Relaxed structures from a DFT study of the etch step (*Si)2(*SiH)SiH + H2O2(g) → (*Si)2SiH(OH) + *SiH(OH) (H2O2 breaking the Si-Si dimer bond) on Si(100)-(2×1), with one H on each dimer atom

They can include metastable forms and reference structures, such as a clean host or a free molecule. Learned potentials proposed many of the starting structures, and made any amorphous part.

A slab (H26O2Si56), relaxed in r2SCAN+rVV10 with the first 32 atoms held:
84
Lattice="10.8715 0 0 0 10.8715 0 0 0 25" pbc="T T F"
H 0.806 0.806 6.005
H 6.239 0.804 6
H 1.912 1.912 6.005
H 7.35 1.914 6
H 3.524 3.524 6.005
H 8.957 3.522 6
H 4.63 4.63 6.005
H 10.068 4.632 6
H 0.804 6.239 6
H 6.242 6.242 6.005
H 7.348 7.348 6.005
H 1.914 7.35 6
H 3.522 8.957 6
H 8.959 8.959 6.005
H 4.632 10.068 6
H 10.066 10.066 6.005
Si 0 0 6.928
Si 5.436 0 6.928
Si 2.718 2.718 6.928
Si 8.154 2.718 6.928
Si 0 5.436 6.928
Si 5.436 5.436 6.928
Si 2.718 8.154 6.928
Si 8.154 8.154 6.928
Si 4.077 1.359 8.287
Si 9.513 1.359 8.287
Si 1.359 4.077 8.287
Si 6.795 4.077 8.287
Si 4.077 6.795 8.287
Si 9.513 6.795 8.287
Si 1.359 9.513 8.287
Si 6.795 9.513 8.287
Si 8.129 0.024 9.643
Si 5.458 2.694 9.644
Si 10.85 2.741 9.644
Si 8.178 5.412 9.643
Si 2.695 5.457 9.644
Si 0.023 8.129 9.643
Si 5.412 8.179 9.643
Si 2.741 10.85 9.644
Si 1.361 1.361 10.92
Si 4.075 4.075 10.92
Si 6.796 6.796 10.913
Si 9.511 9.511 10.914
Si 6.792 1.358 11.085
Si 9.515 4.076 11.084
Si 1.359 6.793 11.084
Si 4.077 9.516 11.085
Si 2.721 2.716 12.244
Si 5.439 5.436 12.226
Si 8.153 8.154 12.231
Si 10.87 10.869 12.226
Si 5.433 0.003 12.491
Si 8.152 2.719 12.481
Si 0.001 5.435 12.488
Si 2.717 8.155 12.48
Si 9.585 1.278 13.716
Si 4.001 1.437 13.745
Si 1.435 3.999 13.736
Si 6.716 4.153 13.72
Si 4.156 6.72 13.715
Si 9.435 6.872 13.724
Si 6.871 9.435 13.725
Si 1.281 9.59 13.718
Si 0.504 2.198 14.936
Si 3.238 4.928 14.934
Si 7.646 5.94 14.94
Si 5.943 7.644 14.941
Si 10.366 8.661 14.94
Si 8.661 10.362 14.943
Si 2.21 0.495 14.952
Si 4.941 3.225 14.96
H 2.565 0.089 16.341
H 0.09 2.569 16.327
H 5.348 2.87 16.348
H 2.858 5.367 16.317
H 8.022 5.561 16.335
H 5.56 8.018 16.335
H 10.746 8.285 16.334
H 8.286 10.745 16.336
O 2.763 2.668 17.406
H 1.836 2.63 17.681
H 3.391 4.389 17.838
O 3.304 3.591 18.384

A slab (H26O2Si56), relaxed in r2SCAN+rVV10 with the first 32 atoms held:
84
Lattice="10.8715 0 0 0 10.8715 0 0 0 25" pbc="T T F"
H 0.806 0.806 6.005
H 6.239 0.804 6
H 1.912 1.912 6.005
H 7.35 1.914 6
H 3.524 3.524 6.005
H 8.957 3.522 6
H 4.63 4.63 6.005
H 10.068 4.632 6
H 0.804 6.239 6
H 6.242 6.242 6.005
H 7.348 7.348 6.005
H 1.914 7.35 6
H 3.522 8.957 6
H 8.959 8.959 6.005
H 4.632 10.068 6
H 10.066 10.066 6.005
Si 0 0 6.928
Si 5.436 0 6.928
Si 2.718 2.718 6.928
Si 8.154 2.718 6.928
Si 0 5.436 6.928
Si 5.436 5.436 6.928
Si 2.718 8.154 6.928
Si 8.154 8.154 6.928
Si 4.077 1.359 8.287
Si 9.513 1.359 8.287
Si 1.359 4.077 8.287
Si 6.795 4.077 8.287
Si 4.077 6.795 8.287
Si 9.513 6.795 8.287
Si 1.359 9.513 8.287
Si 6.795 9.513 8.287
Si 8.13 0.024 9.643
Si 5.459 2.695 9.644
Si 10.847 2.742 9.643
Si 8.176 5.412 9.643
Si 2.696 5.459 9.644
Si 0.024 8.13 9.643
Si 5.412 8.176 9.643
Si 2.741 10.848 9.643
Si 1.358 1.358 10.915
Si 4.079 4.078 10.919
Si 6.794 6.794 10.917
Si 9.513 9.513 10.916
Si 6.795 1.361 11.085
Si 9.511 4.076 11.084
Si 1.36 6.794 11.084
Si 4.077 9.512 11.084
Si 0 0 12.231
Si 2.718 2.716 12.229
Si 5.441 5.433 12.237
Si 8.154 8.154 12.23
Si 5.435 0.001 12.483
Si 8.152 2.721 12.49
Si 10.868 5.438 12.482
Si 2.719 8.153 12.486
Si 9.589 1.281 13.725
Si 4.001 1.438 13.722
Si 1.428 3.996 13.717
Si 6.719 4.156 13.738
Si 4.159 6.719 13.727
Si 9.43 6.869 13.724
Si 6.871 9.436 13.721
Si 1.282 9.589 13.724
Si 2.213 0.507 14.941
Si 0.507 2.207 14.943
Si 3.226 4.916 14.924
Si 5.951 7.648 14.947
Si 10.363 8.659 14.939
Si 8.66 10.362 14.942
Si 4.932 3.217 14.953
Si 7.651 5.943 14.961
H 2.591 0.13 16.336
H 0.131 2.589 16.337
H 5.296 2.83 16.344
H 2.825 5.302 16.318
H 8.056 5.571 16.346
H 5.56 8.052 16.331
H 10.74 8.282 16.334
H 8.282 10.739 16.337
H 4.437 5.875 17.313
O 5.347 5.719 17.611
O 5.152 4.546 18.444
H 5.296 4.932 19.318

A slab (H26O2Si56), relaxed in r2SCAN+rVV10 with the first 32 atoms held:
84
Lattice="10.8715 0 0 0 10.8715 0 0 0 25" pbc="T T F"
H 0.806 0.806 6.005
H 6.239 0.804 6
H 1.912 1.912 6.005
H 7.35 1.914 6
H 3.524 3.524 6.005
H 8.957 3.522 6
H 4.63 4.63 6.005
H 10.068 4.632 6
H 0.804 6.239 6
H 6.242 6.242 6.005
H 7.348 7.348 6.005
H 1.914 7.35 6
H 3.522 8.957 6
H 8.959 8.959 6.005
H 4.632 10.068 6
H 10.066 10.066 6.005
Si 0 0 6.928
Si 5.436 0 6.928
Si 2.718 2.718 6.928
Si 8.154 2.718 6.928
Si 0 5.436 6.928
Si 5.436 5.436 6.928
Si 2.718 8.154 6.928
Si 8.154 8.154 6.928
Si 4.077 1.359 8.287
Si 9.513 1.359 8.287
Si 1.359 4.077 8.287
Si 6.795 4.077 8.287
Si 4.077 6.795 8.287
Si 9.513 6.795 8.287
Si 1.359 9.513 8.287
Si 6.795 9.513 8.287
Si 8.129 0.024 9.642
Si 5.457 2.695 9.643
Si 10.849 2.741 9.644
Si 8.178 5.412 9.643
Si 2.695 5.458 9.643
Si 0.024 8.128 9.642
Si 5.412 8.178 9.643
Si 2.741 10.85 9.644
Si 1.362 1.362 10.92
Si 4.075 4.076 10.919
Si 6.794 6.794 10.915
Si 9.512 9.51 10.912
Si 6.793 1.359 11.083
Si 9.515 4.077 11.085
Si 1.359 6.792 11.084
Si 4.077 9.514 11.084
Si 2.717 2.722 12.243
Si 5.436 5.436 12.231
Si 8.154 8.153 12.23
Si 10.87 10.87 12.225
Si 5.434 0.003 12.487
Si 8.151 2.719 12.481
Si 0.004 5.433 12.49
Si 2.721 8.149 12.482
Si 9.587 1.28 13.713
Si 4.005 1.444 13.735
Si 1.441 4.004 13.744
Si 6.714 4.151 13.722
Si 4.151 6.711 13.725
Si 9.434 6.87 13.723
Si 6.871 9.435 13.722
Si 1.278 9.582 13.715
Si 2.199 0.506 14.924
Si 0.494 2.21 14.943
Si 7.644 5.941 14.939
Si 5.942 7.645 14.937
Si 10.361 8.662 14.94
Si 8.66 10.366 14.937
Si 4.935 3.23 14.963
Si 3.232 4.931 14.967
H 2.567 0.1 16.322
H 0.087 2.561 16.334
H 5.355 2.844 16.339
H 2.859 5.349 16.347
H 8.024 5.566 16.334
H 5.57 8.03 16.332
H 10.744 8.29 16.335
H 8.286 10.746 16.333
O 2.634 2.728 17.433
H 2.768 1.774 17.533
O 3.587 3.242 18.402
H 2.98 3.648 19.033

A slab (H26O2Si56), relaxed in r2SCAN+rVV10 with the first 32 atoms held:
84
Lattice="10.8715 0 0 0 10.8715 0 0 0 25" pbc="T T F"
H 0.806 0.806 6.005
H 6.239 0.804 6
H 1.912 1.912 6.005
H 7.35 1.914 6
H 3.524 3.524 6.005
H 8.957 3.522 6
H 4.63 4.63 6.005
H 10.068 4.632 6
H 0.804 6.239 6
H 6.242 6.242 6.005
H 7.348 7.348 6.005
H 1.914 7.35 6
H 3.522 8.957 6
H 8.959 8.959 6.005
H 4.632 10.068 6
H 10.066 10.066 6.005
Si 0 0 6.928
Si 5.436 0 6.928
Si 2.718 2.718 6.928
Si 8.154 2.718 6.928
Si 0 5.436 6.928
Si 5.436 5.436 6.928
Si 2.718 8.154 6.928
Si 8.154 8.154 6.928
Si 4.077 1.359 8.287
Si 9.513 1.359 8.287
Si 1.359 4.077 8.287
Si 6.795 4.077 8.287
Si 4.077 6.795 8.287
Si 9.513 6.795 8.287
Si 1.359 9.513 8.287
Si 6.795 9.513 8.287
Si 8.13 0.025 9.643
Si 5.459 2.696 9.644
Si 10.847 2.741 9.643
Si 8.176 5.412 9.644
Si 2.696 5.459 9.643
Si 0.024 8.13 9.643
Si 5.412 8.176 9.644
Si 2.741 10.847 9.643
Si 1.358 1.358 10.915
Si 4.077 4.078 10.919
Si 6.793 6.793 10.919
Si 9.514 9.514 10.914
Si 6.795 1.361 11.084
Si 9.511 4.076 11.085
Si 1.36 6.795 11.084
Si 4.077 9.511 11.084
Si 0 0 12.232
Si 2.717 2.716 12.229
Si 5.437 5.434 12.24
Si 8.155 8.155 12.227
Si 5.434 0.002 12.481
Si 8.152 2.719 12.49
Si 0.001 5.435 12.482
Si 2.719 8.152 12.488
Si 9.59 1.282 13.726
Si 4.001 1.438 13.721
Si 1.434 3.998 13.721
Si 6.711 4.147 13.738
Si 4.152 6.715 13.734
Si 9.438 6.875 13.718
Si 6.873 9.44 13.716
Si 1.282 9.59 13.725
Si 2.213 0.508 14.942
Si 0.509 2.21 14.944
Si 3.224 4.917 14.944
Si 7.646 5.949 14.932
Si 5.947 7.656 14.941
Si 10.363 8.662 14.942
Si 8.659 10.365 14.943
Si 4.926 3.213 14.964
H 2.592 0.129 16.335
H 0.132 2.59 16.337
H 5.298 2.803 16.345
H 2.812 5.3 16.329
H 8.061 5.579 16.323
H 5.587 8.063 16.333
H 10.738 8.279 16.336
H 8.278 10.739 16.337
O 5.254 5.444 17.501
H 4.6 6.157 17.515
H 6.975 6.131 17.828
O 6.235 5.967 18.433

A slab (H26O2Si56), relaxed in r2SCAN+rVV10 with the first 32 atoms held:
84
Lattice="10.8715 0 0 0 10.8715 0 0 0 25" pbc="T T F"
H 0.806 0.806 6.005
H 6.239 0.804 6
H 1.912 1.912 6.005
H 7.35 1.914 6
H 3.524 3.524 6.005
H 8.957 3.522 6
H 4.63 4.63 6.005
H 10.068 4.632 6
H 0.804 6.239 6
H 6.242 6.242 6.005
H 7.348 7.348 6.005
H 1.914 7.35 6
H 3.522 8.957 6
H 8.959 8.959 6.005
H 4.632 10.068 6
H 10.066 10.066 6.005
Si 0 0 6.928
Si 5.436 0 6.928
Si 2.718 2.718 6.928
Si 8.154 2.718 6.928
Si 0 5.436 6.928
Si 5.436 5.436 6.928
Si 2.718 8.154 6.928
Si 8.154 8.154 6.928
Si 4.077 1.359 8.287
Si 9.513 1.359 8.287
Si 1.359 4.077 8.287
Si 6.795 4.077 8.287
Si 4.077 6.795 8.287
Si 9.513 6.795 8.287
Si 1.359 9.513 8.287
Si 6.795 9.513 8.287
Si 8.131 0.023 9.642
Si 5.462 2.692 9.645
Si 10.869 2.733 9.643
Si 8.156 5.42 9.642
Si 2.693 5.461 9.644
Si 0.022 8.132 9.642
Si 5.42 8.158 9.644
Si 2.734 10.866 9.644
Si 4.077 4.077 10.916
Si 9.512 9.514 10.916
Si 1.388 1.386 10.963
Si 9.51 4.075 11.034
Si 6.766 6.767 10.963
Si 4.079 9.513 11.042
Si 6.798 1.355 11.085
Si 1.356 6.798 11.082
Si 0.006 0.005 12.232
Si 8.147 8.15 12.231
Si 2.768 2.755 12.3
Si 5.398 5.387 12.303
Si 8.182 2.728 12.449
Si 10.834 5.43 12.442
Si 2.726 8.183 12.453
Si 5.425 10.846 12.457
Si 9.589 1.286 13.716
Si 4.041 1.407 13.747
Si 1.387 4.027 13.713
Si 6.757 4.115 13.738
Si 4.136 6.762 13.734
Si 9.431 6.869 13.716
Si 6.867 9.434 13.718
Si 1.287 9.595 13.72
Si 2.218 0.507 14.948
Si 0.506 2.21 14.942
Si 7.654 5.936 14.947
Si 10.362 8.665 14.925
Si 8.662 10.363 14.93
Si 2.534 5.617 15.011
Si 5.952 7.649 14.958
Si 5.608 2.561 15.094
H 6.625 1.527 15.439
H 1.502 6.625 15.402
H 0.131 2.585 16.34
H 8.042 5.578 16.344
H 10.722 8.302 16.328
H 8.305 10.722 16.333
H 2.564 0.128 16.35
O 3.181 5.03 16.445
H 5.587 8.032 16.354
O 5.073 3.124 16.531
H 4.418 3.848 16.522
H 2.539 4.806 17.125

A slab (H26O2Si56), relaxed in r2SCAN+rVV10 with the first 32 atoms held:
84
Lattice="10.8715 0 0 0 10.8715 0 0 0 25" pbc="T T F"
H 0.806 0.806 6.006
H 6.239 0.804 6
H 1.912 1.912 6.006
H 7.35 1.914 6
H 3.524 3.524 6.006
H 8.957 3.522 6
H 4.63 4.63 6.006
H 10.068 4.632 6
H 0.804 6.239 6
H 6.242 6.242 6.006
H 7.348 7.348 6.006
H 1.914 7.35 6
H 3.522 8.957 6
H 8.959 8.959 6.006
H 4.632 10.068 6
H 10.066 10.066 6.006
Si 0 0 6.928
Si 5.436 0 6.928
Si 2.718 2.718 6.928
Si 8.154 2.718 6.928
Si 0 5.436 6.928
Si 5.436 5.436 6.928
Si 2.718 8.154 6.928
Si 8.154 8.154 6.928
Si 4.077 1.359 8.287
Si 9.513 1.359 8.287
Si 1.359 4.077 8.287
Si 6.795 4.077 8.287
Si 4.077 6.795 8.287
Si 9.513 6.795 8.287
Si 1.359 9.513 8.287
Si 6.795 9.513 8.287
Si 8.132 0.022 9.642
Si 5.461 2.693 9.645
Si 10.869 2.733 9.643
Si 8.157 5.421 9.643
Si 2.692 5.462 9.645
Si 0.023 8.131 9.642
Si 5.42 8.159 9.644
Si 2.734 10.868 9.644
Si 4.077 4.077 10.915
Si 9.514 9.512 10.916
Si 1.388 1.387 10.964
Si 9.515 4.079 11.036
Si 6.766 6.768 10.963
Si 4.074 9.511 11.04
Si 6.798 1.356 11.082
Si 1.356 6.799 11.085
Si 0.006 0.004 12.231
Si 8.149 8.149 12.231
Si 2.756 2.768 12.302
Si 5.386 5.399 12.3
Si 8.189 2.724 12.444
Si 5.429 10.84 12.449
Si 10.844 5.425 12.452
Si 2.729 8.18 12.455
Si 9.595 1.285 13.716
Si 4.019 1.389 13.727
Si 1.4 4.039 13.741
Si 6.764 4.128 13.719
Si 4.113 6.748 13.744
Si 9.436 6.868 13.716
Si 6.867 9.43 13.718
Si 1.286 9.591 13.717
Si 0.502 2.217 14.948
Si 7.648 5.946 14.944
Si 5.936 7.649 14.947
Si 10.363 8.663 14.929
Si 8.664 10.361 14.924
Si 2.205 0.504 14.955
Si 5.611 2.538 15.013
Si 2.548 5.599 15.093
H 6.641 1.534 15.42
H 1.527 6.631 15.432
H 2.573 0.121 16.349
H 0.116 2.572 16.345
H 8.025 5.573 16.342
H 5.587 8.03 16.347
H 10.72 8.304 16.332
H 8.302 10.724 16.327
O 4.95 3.119 16.443
H 3.744 4.328 16.531
O 3.084 5.047 16.535
H 5.561 3.206 17.18

A slab (H26O2Si56), relaxed in r2SCAN+rVV10 with the first 32 atoms held:
84
Lattice="10.8715 0 0 0 10.8715 0 0 0 25" pbc="T T F"
H 0.806 0.806 6.005
H 6.239 0.804 6
H 1.912 1.912 6.005
H 7.35 1.914 6
H 3.524 3.524 6.005
H 8.957 3.522 6
H 4.63 4.63 6.005
H 10.068 4.632 6
H 0.804 6.239 6
H 6.242 6.242 6.005
H 7.348 7.348 6.005
H 1.914 7.35 6
H 3.522 8.957 6
H 8.959 8.959 6.005
H 4.632 10.068 6
H 10.066 10.066 6.005
Si 0 0 6.928
Si 5.436 0 6.928
Si 2.718 2.718 6.928
Si 8.154 2.718 6.928
Si 0 5.436 6.928
Si 5.436 5.436 6.928
Si 2.718 8.154 6.928
Si 8.154 8.154 6.928
Si 4.077 1.359 8.287
Si 9.513 1.359 8.287
Si 1.359 4.077 8.287
Si 6.795 4.077 8.287
Si 4.077 6.795 8.287
Si 9.513 6.795 8.287
Si 1.359 9.513 8.287
Si 6.795 9.513 8.287
Si 8.132 0.021 9.641
Si 5.461 2.693 9.645
Si 10.869 2.733 9.643
Si 8.157 5.42 9.643
Si 2.692 5.462 9.645
Si 0.023 8.131 9.642
Si 5.42 8.159 9.644
Si 2.734 10.867 9.644
Si 4.077 4.077 10.915
Si 9.513 9.512 10.916
Si 1.388 1.387 10.964
Si 9.515 4.079 11.035
Si 6.766 6.768 10.963
Si 4.074 9.511 11.041
Si 6.798 1.355 11.082
Si 1.356 6.798 11.085
Si 0.006 0.003 12.231
Si 8.149 8.148 12.232
Si 2.756 2.768 12.303
Si 5.386 5.399 12.3
Si 8.19 2.724 12.444
Si 10.843 5.425 12.451
Si 2.729 8.179 12.456
Si 5.429 10.84 12.451
Si 9.594 1.285 13.716
Si 4.019 1.39 13.73
Si 1.398 4.039 13.74
Si 6.765 4.128 13.717
Si 4.113 6.747 13.746
Si 9.436 6.868 13.716
Si 6.867 9.43 13.719
Si 1.286 9.591 13.718
Si 0.502 2.217 14.948
Si 7.648 5.945 14.943
Si 5.936 7.648 14.948
Si 10.363 8.662 14.93
Si 8.664 10.361 14.925
Si 2.204 0.504 14.956
Si 5.616 2.536 15.012
Si 2.548 5.596 15.094
H 6.648 1.531 15.408
H 1.529 6.628 15.438
H 0.115 2.573 16.345
H 8.024 5.571 16.341
H 5.587 8.029 16.348
H 10.72 8.303 16.332
H 8.303 10.724 16.328
H 2.572 0.121 16.351
O 4.961 3.117 16.445
H 3.74 4.312 16.524
O 3.085 5.036 16.532
H 5.591 3.282 17.152

A slab (H26O2Si56), relaxed in r2SCAN+rVV10 with the first 32 atoms held:
84
Lattice="10.8715 0 0 0 10.8715 0 0 0 25" pbc="T T F"
H 0.806 0.806 6.005
H 6.239 0.804 6
H 1.912 1.912 6.005
H 7.35 1.914 6
H 3.524 3.524 6.005
H 8.957 3.522 6
H 4.63 4.63 6.005
H 10.068 4.632 6
H 0.804 6.239 6
H 6.242 6.242 6.005
H 7.348 7.348 6.005
H 1.914 7.35 6
H 3.522 8.957 6
H 8.959 8.959 6.005
H 4.632 10.068 6
H 10.066 10.066 6.005
Si 0 0 6.928
Si 5.436 0 6.928
Si 2.718 2.718 6.928
Si 8.154 2.718 6.928
Si 0 5.436 6.928
Si 5.436 5.436 6.928
Si 2.718 8.154 6.928
Si 8.154 8.154 6.928
Si 4.077 1.359 8.287
Si 9.513 1.359 8.287
Si 1.359 4.077 8.287
Si 6.795 4.077 8.287
Si 4.077 6.795 8.287
Si 9.513 6.795 8.287
Si 1.359 9.513 8.287
Si 6.795 9.513 8.287
Si 8.131 0.023 9.642
Si 5.462 2.692 9.645
Si 10.869 2.733 9.643
Si 8.156 5.421 9.643
Si 2.693 5.461 9.644
Si 0.022 8.132 9.641
Si 5.42 8.158 9.644
Si 2.734 10.867 9.644
Si 4.077 4.077 10.916
Si 9.512 9.513 10.916
Si 1.388 1.386 10.963
Si 9.51 4.075 11.036
Si 6.766 6.767 10.964
Si 4.079 9.514 11.04
Si 6.798 1.355 11.085
Si 1.356 6.798 11.082
Si 0.005 0.005 12.231
Si 8.147 8.15 12.232
Si 2.768 2.755 12.301
Si 5.398 5.386 12.302
Si 10.836 5.429 12.445
Si 2.725 8.185 12.449
Si 8.182 2.729 12.452
Si 5.425 10.846 12.455
Si 9.59 1.286 13.717
Si 4.041 1.406 13.745
Si 1.39 4.026 13.72
Si 6.754 4.115 13.741
Si 4.136 6.765 13.728
Si 9.431 6.869 13.717
Si 6.868 9.434 13.719
Si 1.287 9.595 13.717
Si 2.219 0.504 14.947
Si 0.507 2.207 14.945
Si 7.651 5.937 14.949
Si 10.362 8.665 14.925
Si 8.663 10.363 14.93
Si 2.54 5.62 15.013
Si 5.949 7.651 14.956
Si 5.603 2.558 15.095
H 6.623 1.527 15.442
H 1.509 6.625 15.411
H 2.568 0.121 16.347
H 0.131 2.579 16.343
H 8.037 5.582 16.346
H 10.724 8.303 16.327
H 8.305 10.722 16.333
O 3.196 5.043 16.447
H 5.579 8.032 16.351
O 5.062 3.117 16.532
H 4.409 3.843 16.525
H 2.568 4.895 17.161
